Relaxed point defects in Zn3MgS3Te (Pmn21)

Each is one defect in a periodic cell, named by the atoms that it adds and removes. Nearby atoms may have rearranged, and its site needn't be the most stable one. Unless it was free, the lattice is the bulk crystal's, which may come from another functional.

Mg in place of one S atom (Mg7S17Te6Zn18, charge +4), loosely relaxed in r2SCAN+rVV10:
48
Lattice="0 6.9353 -6.4273 7.9588 0 -6.4273 -7.9588 -6.9353 -6.4273" pbc="T T T"
Te 0.093 -1.032 -16.757
Zn -0.486 1.212 -15.736
Te -3.713 0.932 -13.664
S -1.875 -2.434 -13.586
S 0.011 1.495 -13.583
S 0.036 -5.613 -13.531
S 2.004 -2.502 -13.492
Te 3.924 1.044 -13.529
S 5.942 4.485 -13.521
Mg 0.1 -0.878 -13.438
Zn -2.122 -4.701 -13.181
Zn -3.908 -1.505 -12.729
Zn 1.921 2.45 -12.705
Zn -1.879 2.505 -12.671
Mg 0.061 -3.488 -12.056
S -1.819 -4.459 -10.591
S -3.909 -1.426 -10.406
S 4.064 -1.374 -10.369
Te 0.056 -1.089 -10.445
S -1.845 2.41 -10.376
S 2.016 2.37 -10.391
S 6.058 2.362 -10.36
S 4.048 5.548 -10.325
Mg -3.881 -5.898 -10.143
Mg 4.039 1.059 -9.946
Mg -3.468 0.811 -9.732
Zn -2.04 -2.405 -9.458
Zn -5.796 -2.349 -9.502
Zn 0.099 1.533 -9.463
Zn 5.941 4.511 -9.546
Zn 2.21 4.476 -9.438
Zn 2.188 -1.832 -9.244
Zn -5.837 -4.756 -7.674
S -2.054 -2.343 -7.165
S -0.011 1.273 -7.161
S 2.014 -2.338 -7.077
Te 3.799 0.897 -7.11
S 2.114 4.494 -7.105
Mg 0.045 5.772 -6.779
Mg -0.041 -1.089 -6.52
Zn -3.987 -1.437 -6.259
Zn -1.87 2.332 -6.274
Zn 1.804 2.383 -6.269
Zn 4.026 -1.575 -6.179
Te 0.067 -1.144 -3.758
S 1.978 2.378 -3.842
Zn -0.035 1.333 -3.133
Zn -2.072 -2.429 -2.968

Mg in place of one S atom (Mg7S17Te6Zn18, charge -2), relaxed in r2SCAN+rVV10:
48
Lattice="0 6.9353 -6.4273 7.9588 0 -6.4273 -7.9588 -6.9353 -6.4273" pbc="T T T"
Te 0.057 -0.84 -16.874
Zn 0.405 1.898 -15.946
Zn 2.397 3.049 -15.082
Te -3.87 0.977 -13.824
S 0.105 -5.616 -13.705
S 2.029 -2.452 -13.719
S -2.003 -2.443 -13.689
Te 3.889 1.106 -13.679
S 5.794 4.501 -13.712
S -0.047 1.231 -13.519
Mg 0.002 -1.139 -13.138
Zn -1.753 -4.576 -12.81
Zn -3.94 -1.428 -12.82
Zn -1.905 2.342 -12.762
Zn 1.718 2.278 -12.486
Mg 2.235 -2.822 -10.915
S 4.074 -1.148 -10.73
S -1.825 -4.518 -10.485
S -3.974 -1.195 -10.488
Mg -4.246 1.371 -10.355
S -1.923 2.341 -10.446
S 6.095 2.453 -10.441
S 4.022 5.62 -10.387
Te 0.097 -1.137 -10.342
Mg -3.883 -5.802 -10.157
S 1.983 2.365 -10.224
Mg 4.081 1.121 -9.947
Zn -2.103 -2.359 -9.676
Zn -5.876 -2.283 -9.671
Zn 2.085 4.627 -9.568
Zn 5.989 4.647 -9.61
Zn -0.028 1.364 -9.538
S -2.032 -2.445 -7.325
S -0.058 1.274 -7.189
S 2.036 4.545 -7.207
Te 4.01 1.008 -7.129
S 1.916 -2.451 -6.864
Mg -0.081 5.826 -6.914
Zn -3.953 -1.397 -6.59
Mg -0.102 -1.124 -6.568
Zn -1.934 2.398 -6.352
Zn 1.853 2.374 -6.402
Zn 3.93 -1.512 -6.256
Zn -5.919 -4.857 -6.099
S 2.003 2.458 -4.073
Te -0.114 -1.113 -3.8
Zn 0.11 1.392 -3.2
Zn -3.333 -3.005 -2.903

Mg in place of one S atom (Mg7S17Te6Zn18, charge -4), relaxed in r2SCAN+rVV10:
48
Lattice="0 6.9353 -6.4273 7.9588 0 -6.4273 -7.9588 -6.9353 -6.4273" pbc="T T T"
Te -0.001 -1.002 -17.039
Zn 1.443 1.201 -15.283
Te -3.919 1.111 -13.801
S 5.686 4.521 -13.788
S -1.974 -2.278 -13.68
S -0.073 -5.579 -13.641
Te 4 1.187 -13.525
S 0.055 1.218 -13.373
Zn -2.036 -4.487 -12.989
Mg 0.125 -1.156 -12.915
Zn -3.941 -1.292 -12.81
Zn -1.869 2.401 -12.777
Zn 1.85 2.499 -12.578
Mg 0.28 -5.102 -11.089
S -2.056 -4.45 -10.64
S 4.325 -1.019 -10.62
S -3.842 -1.224 -10.495
S -1.948 2.365 -10.463
S 6.088 2.548 -10.352
S 4.019 5.7 -10.433
S 1.969 2.488 -10.275
Te 0.311 -1.169 -10.186
Mg -3.998 -5.756 -10.112
Mg 4.036 1.225 -10.089
Mg -4.186 1.27 -10.107
Zn 1.98 -3.56 -9.824
Zn -1.946 -2.328 -9.66
Zn -5.791 -2.176 -9.679
Zn -0.05 1.362 -9.614
Zn 2.121 4.691 -9.57
Zn 5.943 4.728 -9.579
Zn 4.33 -3.005 -9.444
S -5.849 -2.305 -7.357
S -2.028 -2.386 -7.299
Te 3.851 1.067 -7.244
S -0.089 1.367 -7.174
S 2.047 4.641 -7.213
Mg -0.191 5.83 -7.13
S 1.881 -2.322 -6.992
Mg -0.094 -1.043 -6.539
Zn -3.946 -1.32 -6.399
Zn 1.794 2.472 -6.391
Zn 3.859 -1.449 -6.321
Zn -1.904 2.52 -6.265
Zn -5.467 -4.14 -5.77
S 1.944 2.523 -4.058
Te -0.069 -1.038 -3.752
Zn 0.07 1.472 -3.132

Mg in place of one S atom (Mg7S17Te6Zn18, charge +3, atomic moments summing to 0.4 μB), relaxed in r2SCAN+rVV10:
48
Lattice="0 6.9353 -6.4273 7.9588 0 -6.4273 -7.9588 -6.9353 -6.4273" pbc="T T T"
Te 0.04 -1.01 -16.718
Zn 0.067 1.464 -15.883
S -1.981 -2.414 -13.616
Te 3.934 1.051 -13.601
S 0.044 1.436 -13.611
S 5.933 4.513 -13.559
S 0.009 -5.597 -13.539
S 1.989 -2.484 -13.508
Te -3.769 0.964 -13.538
Mg -0.009 -0.963 -13.424
Zn -2.052 -4.583 -12.881
Zn -3.969 -1.538 -12.734
Zn 1.914 2.411 -12.686
Zn -1.799 2.503 -12.709
Mg 0.486 -3.711 -11.709
S -1.823 -4.516 -10.485
Te 0.004 -1.073 -10.473
S -3.94 -1.417 -10.405
S 4.008 -1.382 -10.397
S -1.86 2.405 -10.394
S 2.006 2.358 -10.378
S 6.032 2.369 -10.405
S 4.008 5.559 -10.351
Mg -3.848 -5.915 -9.98
Mg -3.676 0.917 -9.893
Mg 4.027 1.049 -9.903
Zn -5.848 -2.357 -9.562
Zn -2.061 -2.408 -9.494
Zn 0.076 1.503 -9.471
Zn 2.172 4.48 -9.453
Zn 5.873 4.5 -9.528
Zn 2.117 -2.038 -9.342
Zn -5.877 -4.731 -7.658
S -2.037 -2.348 -7.19
S -0.005 1.282 -7.168
S 2.025 -2.371 -7.119
Te 3.907 0.969 -7.1
S 2.048 4.489 -7.12
Mg 0.017 5.8 -6.697
Mg -0.015 -1.092 -6.58
Zn -3.976 -1.432 -6.301
Zn 1.844 2.349 -6.282
Zn -1.884 2.354 -6.32
Zn 4.009 -1.52 -6.228
Te 0.04 -1.131 -3.811
S 1.98 2.344 -3.839
Zn -0.072 1.343 -3.131
Zn -2.094 -2.414 -3.015

Mg in place of one S atom (Mg7S17Te6Zn18, charge +1, atomic moments summing to 0.4 μB), relaxed in r2SCAN+rVV10:
48
Lattice="0 6.9353 -6.4273 7.9588 0 -6.4273 -7.9588 -6.9353 -6.4273" pbc="T T T"
Te 0.039 -0.868 -16.61
Zn 1.295 1.717 -15.777
S 0.125 1.473 -13.681
S 0.001 -5.603 -13.553
S -2.016 -2.379 -13.642
Te -3.768 0.98 -13.594
S 5.943 4.527 -13.566
S 1.947 -2.491 -13.497
Te 3.968 1.024 -13.464
Mg -0.034 -0.919 -13.353
Zn -2.074 -4.518 -12.814
Zn -3.972 -1.498 -12.697
Zn -1.748 2.49 -12.741
Zn 1.903 2.442 -12.595
Mg 0.513 -3.786 -11.585
S -1.746 -4.518 -10.51
Te -0.007 -0.998 -10.453
S -3.959 -1.405 -10.378
S -1.998 2.353 -10.408
S 5.994 2.377 -10.367
S 3.979 5.589 -10.391
S 3.87 -1.485 -10.336
S 1.945 2.386 -10.295
Mg -3.758 -5.868 -10.025
Mg 3.951 0.976 -9.983
Mg -4.034 1.006 -9.892
Zn -2.047 -2.417 -9.569
Zn -5.909 -2.346 -9.621
Zn 5.891 4.563 -9.566
Zn 1.964 -2.686 -9.523
Zn -0.045 1.474 -9.494
Zn 2.134 4.538 -9.45
Zn -5.895 -4.712 -7.693
S -2.059 -2.357 -7.218
S 2.036 -2.4 -7.181
S -0.018 1.292 -7.16
Te 3.918 0.994 -7.143
S 2.025 4.532 -7.104
Mg -0.001 -1.117 -6.679
Mg -0.001 5.821 -6.538
Zn 3.975 -1.503 -6.286
Zn -1.874 2.371 -6.281
Zn 1.847 2.355 -6.318
Zn -3.997 -1.497 -6.231
Te -0.021 -1.141 -3.877
S 1.98 2.325 -3.855
Zn -2.159 -2.45 -3.054
Zn -0.092 1.326 -3.139

Mg in place of one S atom (Mg7S17Te6Zn18, charge -1, atomic moments summing to 0.5 μB), relaxed in r2SCAN+rVV10:
48
Lattice="0 6.9353 -6.4273 7.9588 0 -6.4273 -7.9588 -6.9353 -6.4273" pbc="T T T"
Te 0.078 -0.913 -16.855
Zn 2.568 3.033 -15.125
S -0.044 -5.658 -13.706
S -2.034 -2.409 -13.672
Te 3.896 1.074 -13.666
S 0.01 1.325 -13.732
S 5.776 4.494 -13.709
S 2.002 -2.493 -13.618
Te -4.01 1.065 -13.556
Mg -0.015 -1.057 -13.242
Zn -1.883 -4.564 -12.793
Zn -3.977 -1.452 -12.772
Zn -1.824 2.373 -12.817
Zn 1.705 2.318 -12.533
Mg 2.197 -2.672 -10.902
S 4.103 -1.142 -10.738
S -1.832 -4.566 -10.464
S -1.84 2.361 -10.482
S -3.984 -1.277 -10.428
Te 0.036 -1.058 -10.429
S 6.091 2.46 -10.448
S 4.018 5.659 -10.363
Mg -4.028 1.239 -10.267
S 1.998 2.383 -10.28
Mg -3.899 -5.797 -9.946
Zn 0.525 -5.1 -9.905
Mg 4.082 1.138 -9.94
Zn -2.068 -2.4 -9.681
Zn -5.879 -2.368 -9.604
Zn 2.093 4.628 -9.565
Zn 5.947 4.629 -9.589
Zn 0.034 1.397 -9.498
S -2.002 -2.425 -7.341
Te 3.954 1.015 -7.152
S -0.049 1.283 -7.174
S 2.025 4.538 -7.206
S 1.949 -2.444 -6.961
Mg -0.097 5.784 -6.898
Zn -3.94 -1.442 -6.607
Mg -0.067 -1.115 -6.572
Zn -1.928 2.394 -6.353
Zn 1.849 2.382 -6.358
Zn 3.929 -1.474 -6.245
Zn -6.242 -4.859 -5.988
S 1.998 2.404 -4.02
Te -0.107 -1.137 -3.815
Zn 0.069 1.36 -3.197
Zn -3.171 -2.944 -2.975

Mg in place of one S atom (Mg7S17Te6Zn18, charge -3, atomic moments summing to 0.4 μB), loosely relaxed in r2SCAN+rVV10:
48
Lattice="0 6.9353 -6.4273 7.9588 0 -6.4273 -7.9588 -6.9353 -6.4273" pbc="T T T"
Te 0.059 -0.876 -16.901
Zn 2.344 3.075 -15.12
S 0.044 -5.655 -13.726
S -2.001 -2.42 -13.667
S 2.019 -2.359 -13.734
Te -3.962 1.043 -13.747
S 5.773 4.498 -13.732
Te 3.918 1.141 -13.614
S -0.06 1.248 -13.533
Mg -0.001 -1.091 -13.083
Zn -1.807 -4.581 -12.819
Zn -3.937 -1.391 -12.809
Zn -1.903 2.319 -12.736
Zn 1.688 2.268 -12.5
Mg 2.219 -2.771 -11
S 4.109 -1.145 -10.734
S -1.797 -4.574 -10.507
S -3.912 -1.283 -10.477
S -1.968 2.304 -10.42
S 6.102 2.467 -10.411
S 4.04 5.648 -10.381
Te 0.109 -1.086 -10.277
Mg -4.284 1.244 -10.228
S 1.981 2.385 -10.234
Mg -3.865 -5.783 -10.068
Mg 4.074 1.132 -10.005
Zn 0.67 -5.02 -9.941
Zn -2.044 -2.434 -9.677
Zn -5.853 -2.27 -9.659
Zn 2.106 4.637 -9.578
Zn 6.013 4.664 -9.588
Zn -0.04 1.401 -9.532
S -2.028 -2.461 -7.318
Te 3.984 1.012 -7.184
S -0.053 1.301 -7.169
S 2.042 4.554 -7.216
S 1.928 -2.45 -6.858
Mg -0.101 5.8 -6.917
Zn -3.941 -1.377 -6.611
Mg -0.094 -1.122 -6.608
Zn 1.87 2.385 -6.391
Zn 3.933 -1.483 -6.255
Zn -1.923 2.419 -6.317
Zn -6.095 -5.011 -5.871
S 2.014 2.45 -4.063
Te -0.1 -1.128 -3.827
Zn 0.116 1.376 -3.21
Zn -3.376 -3.032 -2.935

Mg in place of one S atom (Mg7S17Te6Zn18, charge -5, atomic moments summing to 0.4 μB), loosely relaxed in r2SCAN+rVV10:
48
Lattice="0 6.9353 -6.4273 7.9588 0 -6.4273 -7.9588 -6.9353 -6.4273" pbc="T T T"
Te -0.076 -1.117 -17.265
Zn 1.378 1.177 -15.159
Te -3.9 1.109 -13.807
S 5.659 4.472 -13.832
S -0.054 -5.576 -13.699
S -1.928 -2.24 -13.71
Te 4.014 1.136 -13.481
S 0.009 1.256 -13.267
Zn -1.984 -4.451 -13.021
Mg 0.24 -1.146 -12.992
Zn -3.948 -1.289 -12.823
Zn -1.901 2.435 -12.716
Zn 1.866 2.504 -12.589
Mg 0.225 -5.281 -11.082
S -2.061 -4.45 -10.665
S 4.332 -1.039 -10.572
S -3.848 -1.203 -10.518
S -1.953 2.349 -10.41
S 6.081 2.528 -10.37
S 4.013 5.703 -10.44
S 1.96 2.447 -10.285
Te 0.321 -1.275 -10.213
Mg -4.045 -5.728 -10.14
Mg -4.183 1.239 -10.075
Mg 4.044 1.214 -10.086
Zn 1.952 -3.696 -9.902
Zn -1.997 -2.327 -9.674
Zn -0.056 1.277 -9.617
Zn 2.128 4.659 -9.602
Zn 5.957 4.732 -9.608
Zn 4.264 -3.039 -9.427
Zn -5.845 -1.034 -9.198
S -5.792 -2.445 -7.296
S -2.024 -2.38 -7.295
Te 3.891 1.079 -7.256
S 2.069 4.616 -7.264
S -0.06 1.347 -7.184
Mg -0.214 5.819 -7.242
S 1.919 -2.317 -7.002
Mg -0.074 -1.059 -6.567
Zn -3.975 -1.392 -6.334
Zn 3.899 -1.428 -6.329
Zn -1.883 2.499 -6.274
Zn 1.82 2.459 -6.338
Zn -5.533 -4.293 -5.795
S 1.961 2.545 -4.069
Te -0.073 -1.065 -3.774
Zn 0.139 1.49 -3.203

Mg in place of one Te atom (Mg7S18Te5Zn18, charge +2), relaxed in r2SCAN+rVV10:
48
Lattice="0 6.9353 -6.4273 7.9588 0 -6.4273 -7.9588 -6.9353 -6.4273" pbc="T T T"
Te 0.012 -1.069 -16.809
Zn 0.012 1.456 -15.94
Mg 0.005 -1.093 -13.959
S 5.916 4.545 -13.652
S -0.009 -5.603 -13.641
S -2.021 -2.377 -13.608
S 2.043 -2.374 -13.612
Te -3.982 1.081 -13.591
Te 3.98 1.098 -13.599
S 0.005 1.305 -13.592
Zn -1.871 -4.539 -12.783
Zn -3.991 -1.418 -12.805
Zn -1.881 2.391 -12.788
Zn 1.877 2.401 -12.775
Mg -0.014 -1.094 -10.596
S -3.962 -1.343 -10.452
S 3.952 -1.289 -10.451
S -1.912 -4.555 -10.428
S 1.929 -4.548 -10.446
S -1.956 2.381 -10.447
S 1.951 2.358 -10.445
S 6.033 2.369 -10.435
S 3.982 5.566 -10.416
Mg -3.975 -5.889 -9.969
Mg -3.986 1.067 -9.95
Mg 4.008 1.107 -9.887
Zn -5.822 -2.443 -9.553
Zn 2.118 4.525 -9.539
Zn 5.826 4.482 -9.544
Zn -2.339 -2.565 -9.444
Zn 2.377 -2.569 -9.431
Zn -0.002 1.778 -9.44
S -2.02 -2.372 -7.207
S 2.03 -2.365 -7.201
S 0.002 1.324 -7.221
S 2.031 4.543 -7.21
Te 3.975 1.067 -7.117
Mg -0.006 5.854 -6.82
Mg 0.003 -1.069 -6.687
Zn -6.103 -4.546 -6.371
Zn -3.978 -1.381 -6.361
Zn 4.004 -1.428 -6.312
Zn -1.873 2.413 -6.337
Zn 1.876 2.408 -6.322
S 1.951 2.367 -3.998
Te -0.004 -1.081 -3.921
Zn -2.13 -2.372 -3.127
Zn 0.008 1.427 -3.117

Mg in place of one Te atom (Mg7S18Te5Zn18, charge +4), loosely relaxed in r2SCAN+rVV10:
48
Lattice="0 6.9353 -6.4273 7.9588 0 -6.4273 -7.9588 -6.9353 -6.4273" pbc="T T T"
Te 0.119 -1.093 -16.814
Zn 0.009 1.375 -15.87
Mg 0.258 -1.201 -14.025
S 0.029 -5.576 -13.59
Te -3.967 1.077 -13.636
S 5.938 4.491 -13.646
S -1.914 -2.251 -13.479
Te 3.993 1.098 -13.463
S -0.052 1.183 -13.453
Zn -4.13 -1.494 -12.939
Zn -1.9 2.587 -12.848
Zn -1.831 -4.512 -12.741
Zn 1.866 2.365 -12.684
Mg -1.919 -0.063 -12.018
S -3.768 -1.247 -10.532
S -1.93 2.175 -10.495
S -1.86 -4.582 -10.389
S 1.895 -4.55 -10.377
S 4.004 -1.36 -10.399
S 1.981 2.3 -10.383
S 4.055 5.522 -10.374
S 6.082 2.364 -10.321
Mg -3.923 -5.935 -10.089
Mg -4.075 1.1 -9.751
Mg 4.056 1.058 -9.829
Zn -5.718 -2.484 -9.606
Zn 2.183 4.473 -9.556
Zn 5.935 4.513 -9.529
Zn -2.438 -2.691 -9.375
Zn 2.52 -2.658 -9.33
Zn 0.039 1.88 -9.35
S -5.725 -2.474 -7.248
S 2.053 -2.419 -7.152
S -1.954 -2.259 -7.231
S -0.02 1.314 -7.184
S 1.969 4.459 -7.225
Te 4.034 1.05 -7.057
Mg -0.023 5.867 -6.875
Mg 0.106 -1.045 -6.643
Zn -6.076 -4.563 -6.285
Zn 4.042 -1.476 -6.278
Zn -3.939 -1.374 -6.29
Zn 1.887 2.325 -6.305
Zn -1.843 2.419 -6.212
S 2.006 2.337 -3.991
Te 0.055 -1.112 -3.886
Zn -2.065 -2.401 -3.111
Zn 0.067 1.419 -3.062

Mg in place of one Te atom (Mg7S18Te5Zn18, charge -2), relaxed in r2SCAN+rVV10:
48
Lattice="0 6.9353 -6.4273 7.9588 0 -6.4273 -7.9588 -6.9353 -6.4273" pbc="T T T"
Te -0.047 -1.123 -16.815
Zn 0.015 1.35 -15.934
S -0.005 -5.569 -13.619
S -2.027 -2.348 -13.594
S 2.072 -2.328 -13.58
Te 3.968 1.146 -13.622
Te -3.924 1.164 -13.602
S 5.819 4.593 -13.623
S 0.006 1.132 -13.534
Zn -1.909 -4.553 -12.763
Zn -4.027 -1.325 -12.821
Zn 1.784 2.45 -12.778
Zn -1.737 2.502 -12.78
Mg 0.057 -1.165 -12.25
Zn -1.979 -2.162 -10.765
Zn 2.068 -2.118 -10.612
S 4.243 -1.285 -10.613
S -4.139 -1.285 -10.483
S 3.946 5.6 -10.463
S -1.964 -4.632 -10.431
S 1.97 -4.62 -10.423
S 1.879 2.337 -10.441
S -1.865 2.352 -10.45
S 5.951 2.396 -10.352
Mg -3.917 1.1 -10.001
Mg 3.902 1.054 -9.997
Mg -3.985 -5.869 -9.947
Zn -5.897 -2.385 -9.474
Zn -0.001 0.942 -9.502
Zn 2.171 4.426 -9.546
Zn 5.808 4.558 -9.505
Mg -0.015 -1.594 -9.303
S -1.777 -2.33 -7.36
S 1.839 -2.34 -7.266
Te 3.917 1.083 -7.179
S 2.029 4.571 -7.213
S -0.029 1.456 -7.022
Mg -0.05 5.862 -6.775
Zn -3.762 -1.399 -6.554
Zn 3.793 -1.437 -6.404
Mg 0.003 -0.915 -6.418
Zn -6.073 -4.522 -6.316
Zn -1.919 2.471 -6.263
Zn 1.857 2.463 -6.257
S 1.946 2.402 -3.932
Te 0.048 -1.069 -3.718
Zn -2.093 -2.508 -3.102
Zn -0.028 1.49 -3.095

Mg in place of one Te atom (Mg7S18Te5Zn18, charge -4), relaxed in r2SCAN+rVV10:
48
Lattice="0 6.9353 -6.4273 7.9588 0 -6.4273 -7.9588 -6.9353 -6.4273" pbc="T T T"
Te -0.015 -1.05 -16.778
Zn 0.029 1.612 -16.063
S -0.022 1.44 -13.757
S -2.082 -2.409 -13.737
S 2.056 -2.398 -13.708
S 0.002 -5.595 -13.628
Te -3.96 1.08 -13.591
S 5.924 4.56 -13.601
Te 3.935 1.034 -13.535
Mg -0.022 -1.008 -13.284
Zn -1.879 -4.501 -12.762
Zn -3.954 -1.4 -12.76
Zn -1.841 2.438 -12.656
Zn 1.823 2.381 -12.661
Mg 0.091 -1.117 -10.653
S -2.003 -4.581 -10.467
S -3.992 -1.378 -10.46
S 2.085 -4.639 -10.443
S 5.951 2.338 -10.386
S 3.992 5.664 -10.406
S 4.03 -1.342 -10.337
S -1.919 2.399 -10.341
S 1.931 2.443 -10.346
Mg -3.983 -5.825 -9.937
Mg -3.859 0.991 -9.916
Mg 3.86 1.038 -9.938
Zn -5.811 -2.408 -9.58
Zn -1.831 -2.234 -9.577
Zn 5.822 4.506 -9.607
Zn 2.106 4.585 -9.552
Zn 1.924 -2.3 -9.499
Zn 0.023 1.074 -9.538
Mg 0 -1.119 -7.85
S 2.043 4.559 -7.187
S -2.094 -2.411 -7.09
S 2.076 -2.435 -7.055
Te 3.954 1.087 -7.132
S -0.032 1.35 -7.067
Mg 0.003 5.851 -6.757
Zn -6.066 -4.499 -6.308
Zn 3.957 -1.424 -6.314
Zn -1.895 2.383 -6.306
Zn 1.808 2.402 -6.299
Zn -3.993 -1.475 -6.223
Te 0.048 -1.072 -4.019
S 1.913 2.371 -3.965
Zn -2.024 -2.368 -3.142
Zn -0.037 1.338 -3.133

Mg in place of one Te atom (Mg7S18Te5Zn18, charge +3, atomic moments summing to 0.3 μB), loosely relaxed in r2SCAN+rVV10:
48
Lattice="0 6.9353 -6.4273 7.9588 0 -6.4273 -7.9588 -6.9353 -6.4273" pbc="T T T"
Te 0.009 -1.025 -16.77
Zn 0.027 1.467 -15.893
Mg 0.014 -0.911 -13.927
S 0.025 -5.587 -13.613
Te -3.855 1.044 -13.649
Te 3.943 1.13 -13.571
S 0.005 1.448 -13.586
S 5.916 4.563 -13.627
S -1.913 -2.371 -13.494
S 1.952 -2.372 -13.51
Zn -1.965 -4.648 -12.928
Zn -3.953 -1.418 -12.735
Zn -1.88 2.493 -12.743
Zn 1.887 2.481 -12.736
Mg 0.031 -2.922 -11.508
S 1.899 -4.48 -10.495
S -1.832 -4.444 -10.479
S -3.977 -1.292 -10.398
S 3.927 -1.257 -10.42
S -1.975 2.434 -10.424
S 1.934 2.406 -10.415
S 6.023 2.4 -10.377
S 4.014 5.592 -10.379
Mg -3.966 -5.852 -10.047
Mg -3.966 1.113 -9.906
Mg 3.974 1.138 -9.889
Zn -5.843 -2.395 -9.512
Zn 5.861 4.516 -9.499
Zn 2.138 4.558 -9.512
Zn -2.317 -2.465 -9.417
Zn 2.292 -2.456 -9.427
Zn -0.023 1.893 -9.409
S -2.056 -2.297 -7.19
S 2.011 -2.307 -7.195
S -0.025 1.37 -7.207
S 2.075 4.579 -7.175
Te 3.878 1.049 -7.103
Mg 0.007 5.851 -6.816
Mg -0.013 -1.019 -6.669
Zn -5.937 -4.664 -6.494
Zn 4.005 -1.448 -6.277
Zn -4.019 -1.335 -6.314
Zn -1.899 2.433 -6.288
Zn 1.821 2.463 -6.275
Te 0.005 -1.056 -3.889
S 1.952 2.415 -3.949
Zn -2.153 -2.325 -3.107
Zn 0.007 1.443 -3.112

Mg in place of one Te atom (Mg7S18Te5Zn18, charge +1, atomic moments summing to 0.4 μB), loosely relaxed in r2SCAN+rVV10:
48
Lattice="0 6.9353 -6.4273 7.9588 0 -6.4273 -7.9588 -6.9353 -6.4273" pbc="T T T"
Te 0.021 -1.088 -16.795
Zn 0.054 1.454 -15.95
Mg 0.03 -1.088 -13.931
S 0.005 -5.596 -13.638
S -2.009 -2.368 -13.607
S 2.069 -2.377 -13.612
Te -3.964 1.084 -13.618
Te 3.984 1.098 -13.579
S 0.014 1.316 -13.597
S 5.918 4.562 -13.633
Zn -1.861 -4.534 -12.781
Zn -3.976 -1.399 -12.792
Zn -1.874 2.408 -12.768
Zn 1.885 2.426 -12.742
Mg 0.041 -1.03 -10.491
S -1.892 -4.574 -10.428
S 1.997 -4.644 -10.448
S -3.923 -1.348 -10.439
S 3.892 -1.295 -10.421
S 1.907 2.368 -10.416
S 6.021 2.363 -10.424
S -1.99 2.485 -10.449
S 3.982 5.563 -10.427
Mg -3.968 -5.893 -9.994
Mg -3.906 1.069 -9.924
Mg 3.961 1.106 -9.914
Zn 2.068 -2.507 -9.578
Zn -0.102 1.461 -9.572
Zn -5.787 -2.445 -9.542
Zn 2.107 4.514 -9.542
Zn 5.828 4.484 -9.55
Zn -2.295 -2.58 -9.434
S -1.998 -2.352 -7.201
S 2.026 -2.378 -7.237
S 0.004 1.351 -7.235
S 2.05 4.557 -7.203
Te 3.985 1.074 -7.117
Mg 0.001 5.856 -6.821
Mg 0.04 -1.038 -6.689
Zn -6.082 -4.549 -6.344
Zn -3.957 -1.373 -6.314
Zn 3.97 -1.44 -6.337
Zn -1.857 2.415 -6.338
Zn 1.865 2.408 -6.339
S 1.958 2.373 -4.003
Te -0.011 -1.07 -3.911
Zn -2.175 -2.325 -3.111
Zn 0.012 1.428 -3.12

Mg in place of one Te atom (Mg7S18Te5Zn18, charge -1, atomic moments summing to 0.5 μB), loosely relaxed in r2SCAN+rVV10:
48
Lattice="0 6.9353 -6.4273 7.9588 0 -6.4273 -7.9588 -6.9353 -6.4273" pbc="T T T"
Te -0.041 -1.081 -16.818
Zn -0.007 1.389 -15.937
Te 3.95 1.153 -13.655
S -0.014 -5.566 -13.593
S -2.027 -2.351 -13.592
S 2.04 -2.324 -13.559
Te -3.952 1.147 -13.573
S 5.84 4.542 -13.62
S 0 1.129 -13.545
Zn -4.04 -1.364 -12.803
Zn 1.776 2.436 -12.808
Zn -1.752 2.479 -12.828
Zn -1.925 -4.55 -12.748
Mg -0.004 -1.184 -12.341
Zn -2.02 -2.13 -10.671
S 4.328 -1.289 -10.655
Zn 2.13 -1.948 -10.54
S -4.171 -1.265 -10.466
S -1.859 2.303 -10.471
S 1.927 2.325 -10.455
S 3.95 5.587 -10.45
S -1.988 -4.587 -10.419
S 1.916 -4.474 -10.395
S 6 2.397 -10.395
Mg 3.976 1.044 -10.001
Mg -4.002 1.144 -10.037
Mg -3.995 -5.868 -9.932
Zn -5.935 -2.393 -9.475
Zn 0.058 1.163 -9.542
Zn 2.186 4.424 -9.516
Zn 5.84 4.563 -9.522
Mg 0 -1.592 -9.258
S -1.788 -2.329 -7.38
S 1.846 -2.341 -7.258
Te 3.934 1.05 -7.191
S 2.016 4.526 -7.194
S -0.022 1.311 -7.125
Mg -0.049 5.855 -6.771
Zn -3.784 -1.379 -6.598
Zn 3.824 -1.459 -6.395
Zn -6.093 -4.513 -6.288
Mg -0.005 -1.026 -6.317
Zn -1.901 2.404 -6.312
Zn 1.851 2.392 -6.296
S 1.931 2.391 -3.963
Te 0.062 -1.076 -3.646
Zn -2.066 -2.553 -3.086
Zn -0.018 1.502 -3.059

Mg in place of one Te atom (Mg7S18Te5Zn18, charge -3, atomic moments summing to 0.3 μB), loosely relaxed in r2SCAN+rVV10:
48
Lattice="0 6.9353 -6.4273 7.9588 0 -6.4273 -7.9588 -6.9353 -6.4273" pbc="T T T"
Te -0.027 -1.081 -16.724
Zn 0.028 1.56 -16.009
S -2.086 -2.412 -13.654
S -0.002 1.405 -13.678
S -0.002 -5.6 -13.605
S 2.08 -2.403 -13.615
Te -3.953 1.078 -13.574
S 5.906 4.563 -13.589
Mg -0.007 -1.058 -13.545
Te 3.951 1.068 -13.538
Zn -1.89 -4.541 -12.721
Zn -3.998 -1.393 -12.72
Zn 1.853 2.448 -12.684
Zn -1.846 2.473 -12.683
Mg 0.064 -1.072 -10.688
S 2.064 -4.657 -10.41
S -1.996 -4.617 -10.423
S -4.045 -1.382 -10.419
S 4.072 -1.337 -10.365
S 5.964 2.345 -10.359
S -1.925 2.411 -10.372
S 1.943 2.444 -10.37
S 3.98 5.633 -10.407
Mg -3.994 -5.856 -9.924
Mg -3.86 1 -9.91
Mg 3.88 1.044 -9.938
Zn -1.877 -2.252 -9.672
Zn 1.96 -2.293 -9.627
Zn -5.833 -2.443 -9.508
Zn 0.018 1.139 -9.516
Zn 5.791 4.495 -9.549
Zn 2.093 4.578 -9.538
Mg 0.004 -1.072 -7.875
S -2.049 -2.395 -7.192
S 2.052 -2.397 -7.164
S 2.035 4.559 -7.174
Te 3.948 1.087 -7.137
S -0.032 1.365 -7.075
Mg -0.01 5.846 -6.764
Zn -6.067 -4.546 -6.274
Zn 3.927 -1.418 -6.325
Zn -1.89 2.399 -6.28
Zn 1.819 2.402 -6.29
Zn -3.905 -1.429 -6.249
Te 0.052 -1.073 -4.029
S 1.915 2.363 -3.95
Zn -2.004 -2.375 -3.124
Zn -0.032 1.329 -3.116
